Relaxed structures: YFBr2

In YFBr2, every Br atom was replaced by Cl or I. Each began in the structure of YFBr2, and the atoms and the lattice relaxed within its symmetry.

YFBr2 (P63/mmc), relaxed in rVV10 (our DFT code):
{"group": "P6_3/mmc", "cell": {"a": 3.996, "c": 13.897}, "sites": [["Br", "4f", "1/3", "2/3", 0.6097], ["F", "2c", "1/3", "2/3", 0.25], ["Y", "2b", 0, 0, 0.25]]}

YFBr2 (P63/mmc), relaxed in r2SCAN+D3(BJ) (our DFT code):
{"group": "P6_3/mmc", "cell": {"a": 3.957, "c": 14.053}, "sites": [["Br", "4f", "1/3", "2/3", 0.613], ["F", "2c", "1/3", "2/3", 0.25], ["Y", "2b", 0, 0, 0.25]]}

YFBr2 (P63/mmc), relaxed in LDA (Quantum ESPRESSO):
{"group": "P6_3/mmc", "cell": {"a": 3.888, "c": 13.575}, "sites": [["Br", "4f", "1/3", "2/3", 0.6102], ["F", "2c", "1/3", "2/3", 0.25], ["Y", "2b", 0, 0, 0.25]]}

YFBr2 (P63/mmc), relaxed in vdW-DF3-opt1 (Quantum ESPRESSO):
{"group": "P6_3/mmc", "cell": {"a": 3.94, "c": 13.842}, "sites": [["Br", "4f", "1/3", "2/3", 0.6114], ["F", "2c", "1/3", "2/3", 0.25], ["Y", "2b", 0, 0, 0.25]]}

YFCl2 (P63/mmc), relaxed in HSE06+D3 (VASP):
{"group": "P6_3/mmc", "cell": {"a": 3.897, "c": 13.181}, "sites": [["Cl", "4f", "1/3", "2/3", 0.6175], ["F", "2c", "1/3", "2/3", 0.25], ["Y", "2b", 0, 0, 0.25]]}

YFCl2 (P63/mmc), relaxed in rVV10 (our DFT code):
{"group": "P6_3/mmc", "cell": {"a": 3.936, "c": 12.723}, "sites": [["Cl", "4f", "1/3", "2/3", 0.611], ["F", "2c", "1/3", "2/3", 0.25], ["Y", "2b", 0, 0, 0.25]]}

YFCl2 (P63/mmc), relaxed in r2SCAN+D3(BJ) (our DFT code):
{"group": "P6_3/mmc", "cell": {"a": 3.898, "c": 12.921}, "sites": [["Cl", "4f", "1/3", "2/3", 0.6144], ["F", "2c", "1/3", "2/3", 0.25], ["Y", "2b", 0, 0, 0.25]]}

YFCl2 (P63/mmc), relaxed in LDA (Quantum ESPRESSO):
{"group": "P6_3/mmc", "cell": {"a": 3.836, "c": 12.463}, "sites": [["Cl", "4f", "1/3", "2/3", 0.6118], ["F", "2c", "1/3", "2/3", 0.25], ["Y", "2b", 0, 0, 0.25]]}

YFCl2 (P63/mmc), relaxed in vdW-DF3-opt1 (Quantum ESPRESSO):
{"group": "P6_3/mmc", "cell": {"a": 3.883, "c": 12.703}, "sites": [["Cl", "4f", "1/3", "2/3", 0.6127], ["F", "2c", "1/3", "2/3", 0.25], ["Y", "2b", 0, 0, 0.25]]}

YFI2 (P63/mmc), relaxed in rVV10 (our DFT code):
{"group": "P6_3/mmc", "cell": {"a": 4.11, "c": 15.499}, "sites": [["F", "2c", "1/3", "2/3", 0.25], ["I", "4f", "1/3", "2/3", 0.6092], ["Y", "2b", 0, 0, 0.25]]}

YFI2 (P63/mmc), relaxed in r2SCAN+D3(BJ) (our DFT code):
{"group": "P6_3/mmc", "cell": {"a": 4.076, "c": 15.648}, "sites": [["F", "2c", "1/3", "2/3", 0.25], ["I", "4f", "1/3", "2/3", 0.6123], ["Y", "2b", 0, 0, 0.25]]}

YFI2 (P63/mmc), relaxed in LDA (Quantum ESPRESSO):
{"group": "P6_3/mmc", "cell": {"a": 3.991, "c": 15.122}, "sites": [["F", "2c", "1/3", "2/3", 0.25], ["I", "4f", "1/3", "2/3", 0.6094], ["Y", "2b", 0, 0, 0.25]]}

YFI2 (P63/mmc), relaxed in vdW-DF3-opt1 (Quantum ESPRESSO):
{"group": "P6_3/mmc", "cell": {"a": 4.051, "c": 15.412}, "sites": [["F", "2c", "1/3", "2/3", 0.25], ["I", "4f", "1/3", "2/3", 0.6106], ["Y", "2b", 0, 0, 0.25]]}

YFCl2 (P63/mmc), held on the lattice of YFBr2, relaxed in HSE06+D3 (VASP):
{"group": "P6_3/mmc", "cell": {"a": 3.959, "c": 14.356}, "sites": [["Cl", "4f", "1/3", "2/3", 0.6293], ["F", "2c", "1/3", "2/3", 0.25], ["Y", "2b", 0, 0, 0.25]]}

YFCl2 (P63/mmc), held on the lattice of YFBr2, relaxed in rVV10 (our DFT code):
{"group": "P6_3/mmc", "cell": {"a": 3.996, "c": 13.897}, "sites": [["Cl", "4f", "1/3", "2/3", 0.6233], ["F", "2c", "1/3", "2/3", 0.25], ["Y", "2b", 0, 0, 0.25]]}

YFCl2 (P63/mmc), held on the lattice of YFBr2, relaxed in r2SCAN+D3(BJ) (our DFT code):
{"group": "P6_3/mmc", "cell": {"a": 3.957, "c": 14.049}, "sites": [["Cl", "4f", "1/3", "2/3", 0.6261], ["F", "2c", "1/3", "2/3", 0.25], ["Y", "2b", 0, 0, 0.25]]}

YFCl2 (P63/mmc), held on the lattice of YFBr2, relaxed in LDA (Quantum ESPRESSO):
{"group": "P6_3/mmc", "cell": {"a": 3.888, "c": 13.577}, "sites": [["Cl", "4f", "1/3", "2/3", 0.6241], ["F", "2c", "1/3", "2/3", 0.25], ["Y", "2b", 0, 0, 0.25]]}

YFCl2 (P63/mmc), held on the lattice of YFBr2, relaxed in vdW-DF3-opt1 (Quantum ESPRESSO):
{"group": "P6_3/mmc", "cell": {"a": 3.94, "c": 13.843}, "sites": [["Cl", "4f", "1/3", "2/3", 0.6247], ["F", "2c", "1/3", "2/3", 0.25], ["Y", "2b", 0, 0, 0.25]]}
